Relaxed structures from a DFT study of the gas-phase abstraction MoO2Cl2 + SiH3 → MoO2Cl + SiH3Cl

They can include metastable forms and fragments. Learned potentials proposed many of the starting structures.

The products' complex (2 Cl, 3 H, 1 Mo, 2 O and 1 Si atoms, doublet), relaxed in ωB97X-D3(BJ):
9
pbc="F F F"
Mo 0.264 -1.803 0.802
Cl 0.271 0.66 1.215
Cl -0.332 -1.362 -1.404
O 1.806 -2.453 0.951
O -0.95 -2.576 1.669
Si -0.206 1.701 -0.594
H -0.118 3.093 -0.103
H 0.848 1.4 -1.571
H -1.581 1.341 -0.965
